Relaxed structures: amorphous SiO2/HfO2 with an oxide layer of 75% B and 25% Ac

Each slab has the added oxide between SiO2 below and HfO2 above. Learned potentials melted, quenched and relaxed it. DFT then relaxed only its middle, for up to 12 steps.

A slab (Ac2B6Hf24O108Si24), relaxed in r2SCAN:
164
Lattice="10.5 0 0 0 10.5 0 0 0 29" pbc="T T F"
O 4.016 4.548 5.321
O 1.372 5.433 5.44
O 9.2 5.596 5.393
O 5.059 8.904 5.402
O 6.581 5.103 5.527
O 3.246 7.139 5.5
O 7.426 7.683 5.566
O 7.062 10.428 5.639
O 5.934 2.507 5.685
O 8.515 2.015 5.788
O 2.529 9.743 5.779
Si 2.9 5.617 5.908
O 0.161 3.307 5.961
Si 5.436 4.038 5.992
Si 7.759 6.128 5.975
O 0.315 0.647 6.091
Si 0.003 4.905 6.114
Si 3.629 8.592 6.072
Si 6.535 8.962 6.068
Si 7.073 1.446 6.218
Si 9.963 1.967 6.491
Si 1.467 10.311 6.864
O 2.956 5.472 7.534
O 5.168 4.098 7.608
O 7.894 6.068 7.586
O 0.84 8.974 7.582
O 10.377 5.223 7.713
O 3.792 8.636 7.708
O 6.391 8.9 7.707
O 7.075 1.338 7.837
O 2.117 0.875 7.938
O 9.82 1.981 8.111
O 5.305 6.587 8.067
Si 4.356 5.309 8.332
O 4.625 1.343 8.416
Si 5.158 8.145 8.45
Si 9.157 5.873 8.566
O 9.409 9.962 8.948
Si 10.464 8.725 8.954
Si 3.169 1.186 9.134
Si 6.093 1.632 9.064
O 9.674 7.319 9.053
Si 9.876 0.96 9.403
O 6.471 3.089 9.729
O 8.608 4.896 9.757
O 4.025 5.304 9.893
O 5.012 8.315 10.025
O 3.14 2.559 10.071
O 0.751 0.8 10.236
O 3.105 10.49 10.234
O 6.128 0.558 10.277
O 0.894 8.763 10.277
O 8.723 1.506 10.401
Si 7.397 4.16 10.549
Si 1.735 9.951 11.033
O 6.372 5.296 11.097
Si 4.786 5.398 11.308
Si 4.375 8.44 11.497
Si 3.462 2.697 11.655
O 2.829 8.69 11.826
Si 5.809 0.541 11.854
Si 8.477 1.888 11.938
O 7.98 3.441 11.89
O 4.061 4.173 12.109
O 4.513 6.835 12.082
O 4.587 1.606 12.199
O 5.338 9.53 12.268
O 1.321 0.018 12.541
O 2.112 2.501 12.518
O 7.227 1.001 12.562
O 9.845 1.812 12.768
Si 0.905 1.487 13.118
O 0.607 5.743 13.744
B 10.155 5.044 14.149
Ac 2.976 6.722 14.26
O 6.017 5.213 14.507
O 9.185 4.349 14.59
O 1.123 1.728 14.672
O 5.837 2.648 14.768
O 5.66 0.312 15.021
B 6.424 1.447 15.115
O 5.574 7.459 15.075
Ac 3.397 1.936 15.243
O 2.982 4.385 15.222
B 6.327 6.335 15.211
Hf 7.329 3.955 15.41
O 3.265 8.874 15.427
O 7.663 1.636 15.708
O 7.404 6.139 16.088
Hf 5.345 9.152 16.197
B 2.145 4.638 16.263
O 1.733 5.946 16.433
O 1.873 0.135 16.57
B 2.67 9.41 16.643
O 1.787 3.623 17.143
O 7.205 3.705 17.337
O 6.528 10.3 17.446
O 3.901 9.762 17.455
O 2.04 8.43 17.551
O 6.202 7.91 17.724
Hf 7.583 1.534 17.827
Hf 1.089 1.563 17.783
O 9.643 2.286 17.766
O 9.596 8.071 17.818
O 9.673 5.489 17.973
Hf 7.933 6.79 18.035
Hf 0.816 6.814 18.07
O 3.135 1.884 18.226
O 5.606 2.051 18.18
O 4.39 4.876 18.539
B 4.418 1.604 18.933
O 0.858 0.09 19.099
O 8.185 0.139 19.212
Hf 9.56 3.858 19.17
Hf 2.738 3.956 19.18
Hf 6.052 3.985 19.151
Hf 6.149 9.315 19.247
O 7.494 5.391 19.334
O 1.48 5.462 19.298
Hf 2.836 9.377 19.289
Hf 9.707 9.381 19.375
O 4.498 0.318 19.57
O 0.863 2.838 19.632
O 7.883 2.775 19.692
O 0.942 8.084 19.795
O 7.878 8.105 19.751
O 4.391 8.216 19.766
O 4.391 2.749 19.913
O 2.658 3.975 21.405
O 6.16 3.976 21.405
O 9.658 3.975 21.404
O 2.657 9.227 21.417
O 6.16 9.226 21.415
O 9.656 9.226 21.42
O 2.659 1.446 21.604
O 6.156 1.447 21.605
O 9.657 1.448 21.606
O 2.658 6.701 21.609
O 6.157 6.7 21.608
O 9.658 6.7 21.61
Hf 0.908 2.561 21.886
Hf 4.407 2.56 21.888
Hf 7.906 2.562 21.887
Hf 0.908 7.814 21.901
Hf 4.409 7.813 21.899
Hf 7.908 7.814 21.9
Hf 2.657 5.222 22.991
Hf 6.157 5.223 22.991
Hf 9.657 5.221 22.991
Hf 2.658 10.477 22.999
Hf 6.157 10.475 22.998
Hf 9.656 10.479 23
O 0.908 1.123 23.416
O 4.406 1.121 23.419
O 7.905 1.123 23.417
O 0.907 3.926 23.361
O 4.409 3.926 23.362
O 7.91 3.928 23.361
O 0.908 6.367 23.42
O 4.406 6.367 23.421
O 7.905 6.367 23.42
O 0.909 9.181 23.376
O 4.412 9.179 23.373
O 7.906 9.18 23.376

A slab (Ac2B6Hf24O108Si24), relaxed in r2SCAN:
164
Lattice="10.5 0 0 0 10.5 0 0 0 29" pbc="T T F"
O 6.726 3.791 5.387
O 4.233 2.712 5.457
O 1.91 1.123 5.846
O 9.252 4.657 5.883
Si 5.255 3.833 6.072
O 4.84 5.424 6.051
O 0.233 6.815 6.2
O 0.331 9.541 6.222
Si 3.357 1.663 6.373
Si 7.985 3.82 6.415
O 4.16 0.255 6.601
O 8.288 2.269 6.733
O 8.543 8.26 6.675
Si 10.364 5.351 6.838
Si 10.164 8.204 6.835
Si 1.011 0.326 6.948
O 1.026 4.237 6.981
O 6.202 9.382 7.074
O 4.175 7.852 7.207
Si 4.406 6.244 7.416
Si 4.647 9.438 7.454
O 10.489 1.35 7.653
O 2.946 2.609 7.654
O 5.408 3.419 7.668
Si 7.622 9.087 7.728
O 7.623 4.59 7.805
O 3.037 5.492 7.807
Si 8.918 1.454 7.971
Si 2.288 4.052 7.982
O 8.337 10.475 8.065
O 1.908 10.267 8.172
O 9.9 5.67 8.37
O 10.433 8.205 8.449
O 5.475 5.844 8.625
Si 6.268 4.406 8.658
O 4.267 9.809 8.995
O 7.386 8.302 9.113
O 8.599 2.178 9.369
Si 10.288 6.881 9.376
Si 2.773 10.169 9.622
O 1.339 6.53 9.829
O 6.358 3.596 10.014
Si 1.84 4.989 10.105
O 2.01 0.86 10.47
Si 7.754 2.952 10.521
Si 7.03 7.929 10.647
O 9.404 6.557 10.672
B 8.366 5.679 10.926
O 7.155 6.295 10.941
O 0.676 4.32 11.004
O 3.213 4.963 11.008
O 5.499 8.234 10.958
O 3.109 9.281 11.008
O 8.506 4.293 11.115
O 7.993 8.88 11.506
O 0.001 9.908 11.484
O 7.237 1.851 11.615
O 5.361 0.26 11.66
Si 1.064 0.599 11.805
Si 4.579 9.289 11.755
O 0.217 1.989 11.996
B 5.961 1.389 12.103
B 3.414 4.25 12.164
Si 0.82 3.471 12.36
Si 9.236 9.384 12.412
O 2.423 3.474 12.729
O 4.613 4.356 12.792
O 5.437 2.15 13.097
O 1.845 0.416 13.212
O 9.758 8.053 13.184
O 4.466 8.801 13.282
O 8.768 0.015 13.41
B 5.472 3.52 13.433
O 10.473 3.95 13.611
Ac 8.586 2.281 14.084
O 6.383 3.945 14.324
O 8.744 6.319 14.435
B 9.361 7.497 14.356
O 6.056 6.921 14.515
Si 5.252 8.304 14.627
Si 1.539 0.391 14.836
O 6.343 9.535 14.918
O 1.241 6.933 15.132
O 0.183 1.204 15.228
O 1.376 9.313 15.194
B 0.726 8.143 15.29
Hf 7.251 5.535 15.452
O 9.783 8.158 15.546
O 2.82 0.946 15.663
O 8.593 4.095 15.794
Ac 0.446 4.637 15.906
O 4.24 8.195 15.867
O 7.752 1.09 16.103
Si 6.786 10.295 16.25
O 7.624 6.533 17.2
O 5.496 10.494 17.244
O 7.701 9.427 17.315
O 2.392 3.014 17.403
Hf 3.6 1.089 17.496
O 2.504 5.989 17.504
O 10.234 2.593 17.558
O 4.987 2.743 17.637
O 5.067 5.977 17.581
O 10.33 6.321 17.596
Hf 9.283 0.905 17.668
Hf 3.701 7.704 17.698
O 10.367 9.673 17.684
O 2.926 9.633 17.759
Hf 9.119 7.894 17.858
Hf 3.733 4.412 18.082
O 7.649 1.073 18.906
O 7.424 4.349 18.967
Hf 6.554 6.171 18.97
O 2.316 1.065 19.108
Hf 1.064 2.728 19.086
Hf 6.355 2.662 19.138
Hf 1.116 6.18 19.139
Hf 1.339 9.68 19.116
Hf 6.414 9.736 19.098
O 5.094 8.097 19.23
O 2.315 7.84 19.297
O 7.652 7.944 19.345
O 5.119 0.877 19.606
O 10.325 0.946 19.555
O 2.361 4.43 19.556
O 5.042 4.421 19.646
O 10.395 4.449 19.594
O 10.32 7.931 19.582
O 0.981 2.698 21.222
O 6.231 2.701 21.221
O 0.979 6.188 21.223
O 6.23 6.191 21.223
O 0.977 9.689 21.219
O 6.227 9.694 21.218
O 3.704 2.691 21.422
O 8.952 2.692 21.416
O 3.701 6.189 21.423
O 8.951 6.191 21.419
O 3.699 9.687 21.416
O 8.95 9.692 21.41
Hf 4.813 0.939 21.703
Hf 10.065 0.942 21.702
Hf 4.818 4.441 21.71
Hf 10.068 4.441 21.706
Hf 4.813 7.939 21.706
Hf 10.064 7.941 21.702
Hf 2.229 2.688 22.809
Hf 7.479 2.69 22.806
Hf 2.227 6.186 22.811
Hf 7.479 6.191 22.808
Hf 2.226 9.685 22.806
Hf 7.478 9.691 22.802
O 0.931 0.942 23.176
O 3.371 0.933 23.229
O 6.182 0.944 23.175
O 8.623 0.939 23.227
O 0.934 4.441 23.184
O 3.377 4.436 23.235
O 6.185 4.444 23.185
O 8.627 4.439 23.229
O 0.93 7.938 23.178
O 3.372 7.938 23.233
O 6.183 7.945 23.177
O 8.623 7.944 23.228

A slab (Ac2B6Hf24O108Si24), relaxed in r2SCAN:
164
Lattice="10.5 0 0 0 10.5 0 0 0 30" pbc="T T F"
O 2.177 1.953 5.442
O 4.917 3.121 5.704
O 10.025 1.533 5.86
O 7.594 2.522 5.957
O 1.139 9.95 5.962
O 7.888 10.375 6.089
Si 1.027 1.058 6.221
Si 3.613 2.255 6.215
O 4.228 0.771 6.389
Si 8.544 1.323 6.505
Si 6.32 3.353 6.541
O 6.665 4.953 6.549
O 7.317 7.693 6.486
O 0.892 7.412 6.701
O 9.104 5.886 6.822
O 3.289 8.769 6.84
O 0.946 4.78 7.043
Si 1.653 8.799 7.009
Si 7.544 6.204 7.129
Si 7.343 9.203 7.089
Si 0.102 6.146 7.351
Si 4.272 9.977 7.359
O 3.107 3.1 7.515
O 5.803 9.532 7.481
O 1.308 1.248 7.826
O 6.145 2.661 8.02
O 8.712 1.345 8.15
Si 2.081 4.221 8.051
O 3.034 5.487 8.406
O 8.376 9.32 8.369
O 1.35 9.315 8.551
O 3.615 0.023 8.744
O 7.179 6.339 8.708
Si 2.012 0.276 8.937
O 10.498 6.438 8.93
O 1.168 3.592 9.229
Si 8.544 0.18 9.273
Si 5.829 3.172 9.579
O 5.114 4.634 9.595
Si 3.72 5.35 9.88
O 9.795 0.496 10.245
Si 7.604 6.91 10.192
O 7.268 0.161 10.309
O 1.795 0.759 10.431
O 7.189 3.418 10.417
O 3.873 6.841 10.434
O 4.827 2.264 10.501
Si 0.034 6.643 10.498
O 6.655 8.159 10.524
O 9.122 7.417 10.678
Si 1.188 3.97 10.787
O 2.725 4.547 10.928
O 1.277 7.499 11.018
O 0.168 5.172 11.175
Si 0.441 1.065 11.254
O 7.465 5.836 11.375
Si 2.836 7.563 11.432
O 3.187 9.121 11.435
Si 6.89 9.51 11.403
O 0.66 2.677 11.617
Si 7.366 4.252 11.829
Si 4.71 2.107 12.136
O 5.571 9.678 12.308
O 3.666 0.935 12.504
O 8.091 9.233 12.486
O 6.238 1.786 12.598
O 8.618 3.773 12.63
Si 3.993 9.88 12.603
O 0.216 0.346 12.659
O 6.073 4.505 12.776
O 3.087 6.934 12.909
O 4.096 3.327 13.036
B 5.031 4.186 13.582
Hf 8.235 7.471 13.601
B 6.622 1.551 13.931
O 9.862 6.298 13.869
O 3.489 9.252 14.021
O 7.976 1.252 14.073
Hf 9.364 10.419 14.056
Si 2.834 7.786 14.284
Ac 9.924 3.49 14.505
B 0.53 6.542 14.539
O 6.595 7.057 14.478
O 1.201 7.761 14.454
O 5.745 1.608 14.911
O 4.908 4.644 14.855
O 8.957 8.689 14.872
O 1.06 5.506 15.273
O 10.377 0.936 15.429
O 3.515 7.063 15.546
O 8.198 4.004 15.789
Hf 5.49 6.309 15.932
B 10.476 1.159 16.794
Ac 4.792 2.629 16.813
Hf 2.317 5.726 16.927
O 10.255 2.466 17.192
O 4.2 5.248 17.343
O 6.766 5.601 17.25
O 3.512 0.892 17.54
O 7.173 1.973 17.556
O 0.274 0.175 17.659
Hf 7.804 3.927 17.658
O 5.376 7.559 17.735
O 1.751 4.121 17.878
O 1.755 7.085 18.101
O 6.684 9.512 18.217
O 8.319 7.69 18.334
B 5.487 8.735 18.383
B 7.957 8.945 18.508
O 9.337 4.76 18.684
O 5.946 3.9 18.843
Hf 0.353 3.291 18.959
Hf 5.429 5.742 19.053
Hf 7.293 0.978 19.224
O 8.68 9.91 19.151
O 4.612 9.152 19.284
Hf 3.537 0.358 19.356
O 9.059 2.014 19.607
Hf 0.234 10.225 19.592
O 5.358 1.4 19.689
O 1.682 1.699 19.656
Hf 9.136 6.586 19.802
O 2.082 9.425 19.774
Hf 1.906 7.371 20.035
O 10.451 8.206 20.048
O 7.232 5.905 20.229
O 3.672 5.983 20.167
O 0.481 5.723 20.279
O 0.239 3.293 21.14
O 3.719 3.309 21.181
O 7.213 3.265 21.246
O 0.09 0.662 21.413
O 7.313 0.796 21.387
O 3.605 0.824 21.454
Hf 5.45 2.308 21.643
Hf 2.029 2.308 21.685
Hf 8.941 2.307 21.705
O 1.961 6.718 22.031
O 5.463 6.717 22.025
O 8.976 6.713 22.03
Hf 0.233 5.18 22.229
Hf 3.733 5.183 22.228
Hf 7.238 5.181 22.227
O 1.982 4.194 22.726
O 5.483 4.197 22.725
O 8.982 4.19 22.735
O 1.966 9.288 22.707
O 5.472 9.29 22.696
O 8.966 9.284 22.71
Hf 3.713 10.389 23.245
Hf 0.212 10.386 23.255
Hf 7.214 10.388 23.256
O 1.972 1.224 23.41
O 5.47 1.224 23.412
O 8.973 1.22 23.428
Hf 1.969 7.62 23.836
Hf 5.47 7.625 23.831
Hf 8.972 7.617 23.838
O 0.223 6.366 23.974
O 3.722 6.37 23.968
O 7.223 6.372 23.965
O 3.725 8.811 24.548
O 0.218 8.806 24.556
O 7.212 8.809 24.556

A slab (Ac2B6Hf24O108Si24), relaxed in r2SCAN:
164
Lattice="10.5 0 0 0 10.5 0 0 0 29" pbc="T T F"
O 7.251 0.693 5.332
O 4.544 0.043 5.416
O 0.292 7.362 5.363
O 9.718 9.804 5.448
O 1.915 9.595 5.487
O 3.735 7.748 5.557
O 5.562 2.706 5.806
O 0.119 4.393 5.78
Si 0.486 8.895 5.932
Si 3.477 9.357 5.938
Si 5.759 1.071 5.969
Si 8.717 0.44 6.064
O 9.642 1.796 6.062
O 4.323 5.068 6.062
Si 0.344 5.976 6.259
Si 3.5 6.407 6.519
Si 5.507 4.121 6.677
O 1.92 6.02 6.737
Si 10.071 3.192 6.774
O 6.832 5.11 6.809
O 9.479 6.137 7.189
O 8.721 3.647 7.539
O 8.28 10.356 7.535
O 5.866 0.78 7.565
O 0.529 8.757 7.566
O 3.595 9.379 7.566
Si 8.234 5.179 7.676
O 4.152 6.838 7.946
O 0.654 3.058 7.991
O 6.113 8.684 7.952
O 5.189 3.599 8.185
Si 6.819 10.139 8.218
Si 4.563 8.34 8.37
O 0.574 0.648 8.562
Si 0.458 9.596 8.938
O 7.798 5.608 9.162
Si 0.748 2.108 9.265
Si 5.244 3.308 9.775
O 9.633 9.466 9.844
O 6.798 10.296 9.834
O 4.391 8.524 9.921
O 1.612 8.96 9.904
O 1.991 2.786 10.068
O 4.397 2.034 10.311
O 10.059 2.149 10.338
O 6.747 3.036 10.383
O 4.579 4.562 10.582
Si 7.965 5.965 10.717
O 2.348 0.476 10.767
O 8.57 7.422 10.873
B 2.259 9.639 10.889
Si 2.962 1.931 11.041
Si 9.238 8.822 11.26
O 8.972 4.916 11.416
O 6.565 5.953 11.501
Si 4.28 8.339 11.508
Si 6.667 10.13 11.452
Si 5.047 5.515 11.788
Si 10.066 2.288 11.95
Si 7.056 2.406 11.868
O 4.115 6.804 11.904
O 2.9 9.032 11.931
O 5.628 9.034 12.041
O 8.13 9.723 12.003
O 6.213 1.042 12.085
B 10.097 4.936 12.195
O 8.541 1.995 12.259
O 10.496 8.622 12.256
O 0.164 3.73 12.423
O 2.866 2.274 12.633
O 0.175 6.042 12.73
O 0.469 1.256 12.792
O 6.755 3.479 13.001
O 4.915 4.884 13.294
Si 0.233 7.505 13.404
Si 1.739 1.663 13.737
B 6.027 4.213 13.861
O 1.554 7.669 14.286
O 9.416 7.629 14.426
O 2.258 0.358 14.501
O 1.429 2.803 14.876
O 6.187 4.225 15.169
O 4.576 1.714 15.347
Ac 3.618 4.014 15.539
O 9.187 2.569 15.651
B 9.524 7.312 15.718
O 3.765 8.847 15.854
O 6.548 8.532 16.027
Hf 3.43 0.367 16.118
Hf 2.098 7.661 16.195
O 0.126 6.761 16.307
Ac 6.886 2.109 16.427
O 3.645 6.407 16.413
B 7.72 8.749 16.617
Hf 0.219 2.905 16.673
O 8.571 7.575 16.699
Hf 4.994 7.77 17.065
O 8.248 9.891 17.149
O 2.07 1.558 17.23
O 1.753 4.39 17.2
O 1.748 9.386 17.305
O 5.072 3.461 17.401
O 5.179 0.132 17.456
O 9.532 4.526 17.655
O 5.914 6.053 18.148
O 9.31 1.786 18.267
Hf 9.896 6.625 18.296
O 1.602 6.951 18.369
O 6.563 8.198 18.707
O 3.919 8.463 18.716
B 6.85 6.842 18.775
Hf 9.1 10.362 18.95
O 10.137 8.518 18.969
Hf 5.283 4.233 19.114
Hf 2.04 4.854 19.11
Hf 2.162 1.716 19.191
O 7.159 3.456 19.25
Hf 1.821 8.84 19.163
Hf 5.404 9.895 19.223
O 0.731 3.092 19.328
Hf 9.133 3.588 19.336
O 7.984 6.333 19.326
O 3.428 3.214 19.382
O 0.608 0.273 19.684
O 7.274 0.274 19.72
O 3.644 0.368 19.776
O 0.142 5.523 19.808
O 3.801 5.655 19.76
O 2.054 4.371 21.38
O 5.553 4.369 21.378
O 9.051 4.372 21.381
O 2.055 9.622 21.377
O 5.552 9.618 21.379
O 9.051 9.621 21.376
O 2.054 1.648 21.573
O 5.553 1.645 21.573
O 9.052 1.647 21.572
O 2.052 6.896 21.571
O 5.553 6.894 21.573
O 9.052 6.896 21.572
Hf 0.303 0.534 21.86
Hf 3.802 0.531 21.864
Hf 7.302 0.531 21.863
Hf 0.301 5.782 21.864
Hf 3.801 5.78 21.861
Hf 7.301 5.78 21.864
Hf 2.054 3.117 22.964
Hf 5.553 3.115 22.962
Hf 9.053 3.116 22.963
Hf 2.054 8.367 22.96
Hf 5.553 8.364 22.962
Hf 9.053 8.367 22.96
O 0.302 4.41 23.337
O 3.803 4.408 23.335
O 7.3 4.407 23.336
O 0.302 9.66 23.329
O 3.802 9.657 23.336
O 7.303 9.658 23.335
O 0.303 1.968 23.388
O 3.803 1.967 23.39
O 7.303 1.966 23.389
O 0.303 7.219 23.388
O 3.802 7.216 23.386
O 7.303 7.216 23.389

A slab (Ac2B6Hf24O108Si24), relaxed in r2SCAN:
164
Lattice="10.5 0 0 0 10.5 0 0 0 29" pbc="T T F"
O 6.674 5.241 5.256
O 9.338 4.465 5.397
O 5.724 2.921 5.5
O 8.583 6.984 5.486
O 5.652 0.36 5.63
O 3.814 4.537 5.711
O 0.122 8.522 5.728
O 7.84 9.416 5.724
O 0.932 2.723 5.773
Si 8.158 5.497 5.886
O 5.369 8.294 5.876
O 1.144 0.239 5.971
Si 5.435 4.437 5.955
O 3.397 1.702 6.063
O 3.029 6.829 6.092
Si 9.041 8.372 6.142
Si 5.002 1.686 6.246
Si 6.322 9.556 6.29
Si 0.051 3.935 6.351
Si 1.845 1.586 6.473
O 1.177 5.092 6.573
O 2.973 9.179 6.617
Si 1.333 9.261 6.574
Si 2.759 5.348 6.674
Si 4.019 7.942 6.708
O 5.596 4.886 7.517
O 8.157 5.403 7.513
O 9.838 3.473 7.745
O 5.412 1.902 7.791
O 8.956 8.503 7.764
O 6.14 9.698 7.908
O 1.737 1.59 8.093
O 4.577 7.365 8.145
O 0.969 8.95 8.131
O 3.217 5.222 8.257
Si 8.679 4.283 8.563
Si 4.744 5.787 8.57
O 9.903 0.354 8.826
Si 9.995 9.21 8.776
O 7.448 3.324 9.022
Si 6.306 2.193 9.115
Si 0.699 1.257 9.317
Si 6.376 9.859 9.488
O 7.089 0.825 9.58
O 9.41 4.834 9.906
O 0.319 2.627 10.043
O 5.256 5.588 10.046
O 7.114 8.519 10.115
O 5.205 2.632 10.224
O 9.998 8.814 10.337
O 1.316 0.289 10.475
O 5.136 10.072 10.558
Si 10.234 3.833 10.939
Si 0.349 9.81 11.367
O 1.044 4.601 11.572
Si 5.013 5.649 11.641
Si 7.025 8.058 11.683
Si 5.019 2.726 11.824
O 3.437 5.833 11.971
O 9.251 3.289 12.061
O 5.866 6.972 12.068
O 1.414 8.827 12.081
Si 5.516 10.387 12.123
O 8.401 7.335 12.227
O 5.542 4.23 12.258
O 9.921 0.068 12.412
O 5.948 1.458 12.41
O 3.527 2.49 12.364
O 6.813 9.456 12.489
Si 2.006 5.331 12.619
O 4.315 9.875 13.023
B 8.456 6.384 13.125
O 1.259 6.693 13.135
B 1.667 7.993 13.071
Ac 8.829 1.718 13.643
O 2.364 4.56 14
O 8.489 5.505 13.972
O 2.437 8.403 14.139
Hf 2.807 2.517 14.243
Si 3.404 9.739 14.338
O 2.533 0.546 14.475
O 0.448 2.675 14.753
O 4.534 2.805 15.065
O 5.448 5.693 15.103
O 7.103 0.16 15.355
O 6.735 7.716 15.413
B 6.526 6.403 15.623
O 4.229 9.203 15.618
Ac 3.107 6.532 15.793
B 0.769 3.015 16.012
O 7.166 2.443 16.066
Hf 5.693 3.914 16.205
B 7.146 1.109 16.368
O 2.072 2.42 16.359
O 7.22 5.633 16.564
Hf 6.166 9.241 16.58
O 0.218 3.761 16.971
O 3.827 4.587 17.032
O 2.115 7.827 17.55
O 4.747 0.178 17.645
O 7.15 0.508 17.625
B 2.084 1.882 17.62
O 4.708 7.798 17.636
O 10.108 7.249 17.688
O 1.876 0.535 17.812
Hf 8.454 6.338 18.096
O 7.211 8.106 18.114
Hf 3.336 9.325 18.142
O 5.753 3.713 18.244
O 8.71 4.243 18.471
O 2.096 2.725 18.698
Hf 3.672 4.147 18.929
Hf 0.222 3.995 19.008
O 1.861 5.353 19.035
Hf 0.903 7.34 19.171
Hf 5.829 0.814 19.308
Hf 5.741 7.385 19.341
Hf 0.584 0.24 19.475
Hf 7.147 3.86 19.635
O 7.173 5.982 19.643
O 10.207 2.124 19.742
O 2.019 9.232 19.674
O 4.473 2.223 19.813
O 4.497 5.781 19.801
O 9.96 5.862 19.814
O 9.931 9.235 19.753
O 4.845 9.285 19.786
O 7.331 1.967 19.871
O 0.628 0.482 21.45
O 5.876 0.474 21.445
O 0.621 3.991 21.447
O 5.87 3.977 21.44
O 5.878 7.473 21.448
O 0.629 7.497 21.457
O 3.347 0.481 21.642
O 8.597 0.481 21.645
O 3.341 3.98 21.633
O 8.593 3.987 21.64
O 3.348 7.483 21.645
O 8.6 7.485 21.652
Hf 4.457 2.231 21.922
Hf 9.707 2.236 21.927
Hf 4.461 5.73 21.923
Hf 9.711 5.735 21.936
Hf 4.463 9.231 21.928
Hf 9.716 9.236 21.941
Hf 1.874 0.484 23.035
Hf 7.123 0.479 23.033
Hf 1.873 3.984 23.03
Hf 7.119 3.98 23.028
Hf 1.879 7.485 23.04
Hf 7.124 7.478 23.036
O 0.573 2.243 23.401
O 5.822 2.231 23.399
O 0.581 5.739 23.41
O 5.826 5.723 23.402
O 0.579 9.243 23.421
O 5.827 9.227 23.406
O 3.017 2.235 23.452
O 8.264 2.232 23.451
O 3.023 5.73 23.451
O 8.269 5.728 23.461
O 3.022 9.236 23.457
O 8.269 9.232 23.463

A slab (Ac2B6Hf24O108Si24), relaxed in r2SCAN:
164
Lattice="10.5 0 0 0 10.5 0 0 0 29" pbc="T T F"
O 9.456 5.36 5.296
O 6.75 5.894 5.318
O 4.896 7.964 5.292
O 4.37 0.25 5.593
O 0.571 7.324 5.592
O 1.628 4.806 5.678
O 2.514 9.02 5.694
O 4.18 5.397 5.75
Si 5.356 6.507 5.911
O 3.513 2.834 6.037
Si 0.357 5.767 6.031
Si 4.083 9.208 6.016
O 0.042 10.028 6.046
O 6.089 2.103 6.059
Si 8.049 5.33 6.123
Si 1.043 8.726 6.253
Si 4.574 1.642 6.41
Si 3.06 4.377 6.351
O 7.927 3.803 6.631
O 8.487 1.21 6.828
Si 7.349 2.369 7.04
Si 9.803 0.37 7.25
O 8.207 6.273 7.443
O 5.62 6.753 7.494
O 4.476 9.098 7.597
O 0.142 5.611 7.652
O 1.114 8.47 7.845
O 4.504 1.344 8.015
O 0.369 1.413 7.955
O 2.906 4.525 7.974
Si 4.758 7.742 8.431
O 9.441 9.755 8.379
O 6.78 2.412 8.576
Si 9.351 6.058 8.557
O 3.315 7.041 8.597
Si 0.017 8.71 9.003
Si 3.096 5.58 9.119
Si 5.462 1.706 9.266
O 9.571 7.454 9.284
Si 0.475 1.724 9.602
O 9.531 5.064 9.876
O 4.446 5.218 9.924
O 1.7 5.712 9.868
O 5.281 7.896 9.948
O 0.838 3.248 9.998
O 5.767 0.399 10.165
O 1.708 0.881 10.25
O 4.696 2.696 10.279
O 9.599 1.308 10.36
O 0.626 9.057 10.439
Si 0.537 4.758 10.469
O 3.217 9.299 10.725
Si 4.721 4.096 11.043
Si 1.803 9.979 11.035
Si 4.327 8.244 11.235
O 7.749 2.701 11.511
Si 6.082 0.062 11.731
Si 8.716 1.381 11.736
O 7.702 0.087 11.841
O 6.1 4.367 11.824
O 3.466 6.965 11.89
O 0.979 5.162 12.019
O 3.473 4.294 12.068
O 5.369 9.13 12.147
B 7.136 3.611 12.296
Si 2.568 5.608 12.363
O 1.641 10.126 12.649
O 5.505 1.263 12.694
O 9.576 1.509 13.062
O 7.551 3.874 13.588
O 1.243 8.013 13.66
B 1.654 9.328 13.764
O 2.463 5.709 13.997
Si 5.249 1.482 14.293
O 4.038 2.442 14.659
Si 1.428 6.789 14.728
B 7.46 3.243 14.774
O 5.207 10.496 14.9
O 6.61 2.184 15.025
O 1.947 9.918 14.963
O 0.097 5.947 15.097
Ac 10.135 0.873 15.221
O 8.059 9.815 15.319
O 8.221 3.615 15.853
O 5.547 7.579 15.911
O 2.325 7.263 15.964
Ac 3.3 4.099 16.104
B 8.852 9.038 16.166
O 10.187 9.066 16.166
Hf 6.166 9.495 16.236
O 0.589 2.934 16.389
Hf 9.93 4.712 16.484
Hf 2.407 9.076 16.805
B 5.394 6.915 17.057
O 8.055 8.414 17.124
O 5.003 5.579 17.223
O 4.246 9.501 17.393
O 1.287 5.13 17.498
O 8.844 1.041 17.59
O 6.277 0.445 17.695
O 5.018 2.796 17.833
O 9.029 5.95 17.848
O 1.637 0.172 17.924
Hf 7.158 2.381 17.911
O 9.22 3.363 18.192
O 5.711 7.48 18.302
O 2.745 2.891 18.381
Hf 0.706 2.592 18.462
O 1.77 7.965 18.518
B 3.997 2.32 18.615
Hf 8.622 7.793 18.936
O 6.952 4.18 19.029
Hf 1.639 5.97 19.232
Hf 5.551 5.684 19.275
Hf 5.196 10.021 19.305
Hf 8.773 0.271 19.406
O 10.028 9.163 19.408
Hf 8.938 4.82 19.545
O 4.134 1.374 19.607
O 7.32 9.299 19.591
Hf 1.589 9.692 19.629
O 0.451 4.135 19.737
O 7.293 1.631 19.829
O 3.61 6.094 19.8
O 0.136 1.245 19.894
O 10.306 6.631 19.924
O 7.372 6.503 19.959
O 3.531 9.277 19.985
O 1.877 0.156 21.545
O 5.387 0.156 21.546
O 8.877 0.154 21.549
O 1.877 5.406 21.545
O 5.384 5.407 21.547
O 8.877 5.404 21.549
O 1.876 2.68 21.738
O 5.379 2.681 21.739
O 8.876 2.679 21.745
O 1.878 7.931 21.737
O 5.381 7.931 21.741
O 8.879 7.93 21.743
Hf 0.126 1.565 22.032
Hf 3.628 1.567 22.029
Hf 7.127 1.564 22.034
Hf 0.127 6.816 22.03
Hf 3.629 6.817 22.029
Hf 7.13 6.814 22.033
Hf 1.878 4.151 23.127
Hf 5.379 4.151 23.129
Hf 8.877 4.15 23.132
Hf 1.88 9.401 23.127
Hf 5.382 9.401 23.13
Hf 8.88 9.4 23.132
O 0.128 0.193 23.504
O 3.63 0.193 23.497
O 7.129 0.191 23.508
O 0.127 5.443 23.503
O 3.627 5.443 23.499
O 7.128 5.441 23.506
O 0.129 3.002 23.556
O 3.626 3.003 23.553
O 7.125 3 23.559
O 7.13 8.25 23.558
O 0.131 8.252 23.555
O 3.629 8.253 23.554
